Relaxed point defects in HfCa2O4 (Pbca)

Each is one defect in a periodic cell, named by the atoms that it adds and removes. Nearby atoms may have rearranged, and its site needn't be the most stable one. Unless it was free, the lattice is the bulk crystal's, which may come from another functional.

One O vacancy (Ca32Hf16O63), relaxed in r2SCAN:
111
Lattice="0 -11.5313 0 0 0 -11.8417 11.2782 17.297 0" pbc="T T T"
Hf 5.642 -0.023 -11.839
Hf 2.817 2.877 -11.815
O 1.11 -4.034 -11.45
O 1.702 -1.143 -11.467
O 6.768 1.713 -11.455
O 6.76 7.494 -11.5
O 7.357 10.38 -11.456
O 1.106 -9.79 -11.445
O 1.705 -6.916 -11.431
O 7.324 4.615 -11.442
Ca 2.812 -5.396 -10.004
Ca 5.563 -2.637 -10.013
Ca 2.888 0.277 -10.004
Ca 5.581 3.105 -10.011
Ca 8.494 6.081 -10.006
Ca 11.208 8.966 -10.008
Ca 8.511 11.847 -10.01
Ca 11.223 14.734 -10.009
O 3.308 -3.075 -9.857
O 5.116 -0.254 -9.853
O 8.994 2.649 -9.86
O 10.736 5.523 -9.858
O 8.985 8.406 -9.858
O 10.735 11.297 -9.855
O 3.359 2.587 -9.843
O 0.537 -8.884 -7.912
O 2.263 -5.991 -7.907
O 0.528 -3.119 -7.905
O 2.275 -0.249 -7.904
O 6.193 2.612 -7.905
O 7.943 5.54 -7.892
O 6.178 8.428 -7.893
O 7.937 11.29 -7.905
Ca 0.056 -11.212 -7.758
Ca 2.768 3.213 -7.767
Ca 8.403 3.209 -7.755
Ca 8.399 8.965 -7.752
Ca 0.041 -5.442 -7.748
Ca 2.754 -2.568 -7.738
Ca 5.711 0.285 -7.749
Ca 5.729 6.09 -7.717
O 3.937 -4.03 -6.307
O 4.524 -1.145 -6.308
O 3.928 1.74 -6.321
O 4.533 4.621 -6.312
O 10.174 4.626 -6.309
O 9.572 7.511 -6.309
O 10.171 10.388 -6.308
O 9.568 13.272 -6.316
Hf 0.008 -8.646 -5.923
Hf 2.818 -5.764 -5.924
Hf 5.641 -2.877 -5.909
Hf 2.816 0.005 -5.921
Hf 5.641 2.874 -5.927
Hf 8.47 5.769 -5.908
Hf 8.461 11.533 -5.913
Hf 11.276 14.417 -5.913
O 1.715 -7.501 -5.527
O 1.114 -4.613 -5.516
O 1.707 -1.735 -5.514
O 1.109 1.147 -5.526
O 6.752 1.144 -5.513
O 7.346 4.034 -5.525
O 6.752 6.912 -5.52
O 7.348 9.801 -5.512
Ca 2.88 -3.204 -4.089
Ca 5.569 -0.311 -4.088
Ca 2.886 2.574 -4.089
Ca 8.51 2.567 -4.087
Ca 5.57 5.438 -4.105
Ca 8.539 8.342 -4.091
Ca 11.222 11.215 -4.089
Ca 11.229 16.981 -4.085
O 3.351 -5.536 -3.928
O 5.095 -2.634 -3.925
O 3.351 0.25 -3.931
O 5.109 3.112 -3.932
O 9.009 6.012 -3.924
O 10.76 8.891 -3.929
O 9.005 11.777 -3.928
O 10.73 14.657 -3.928
O 0.541 -5.533 -1.988
O 2.272 -2.64 -1.998
O 6.171 0.229 -1.991
O 0.541 0.251 -1.99
O 2.314 3.123 -1.974
O 7.904 3.128 -1.988
O 6.167 6.011 -2.004
O 7.933 8.899 -2.001
Ca 0.079 -8.96 -1.832
Ca 2.753 -6.082 -1.825
Ca 0.055 -3.204 -1.836
Ca 2.757 -0.308 -1.833
Ca 5.686 2.545 -1.827
Ca 8.412 5.448 -1.84
Ca 5.715 8.347 -1.839
Ca 8.393 11.217 -1.836
O 3.93 -4.628 -0.378
O 4.527 -1.745 -0.405
O 3.942 1.147 -0.393
O 9.571 6.912 -0.409
O 10.175 9.792 -0.401
O 9.575 12.683 -0.409
O 10.157 15.567 -0.413
O 4.546 4.031 -0.332
Hf 2.814 -2.881 -0.016
Hf 8.46 2.88 -0.007
Hf 5.657 5.755 -0.045
Hf 11.274 5.769 -0.002
Hf 8.464 8.646 -0.01
Hf 11.272 11.527 -0.003
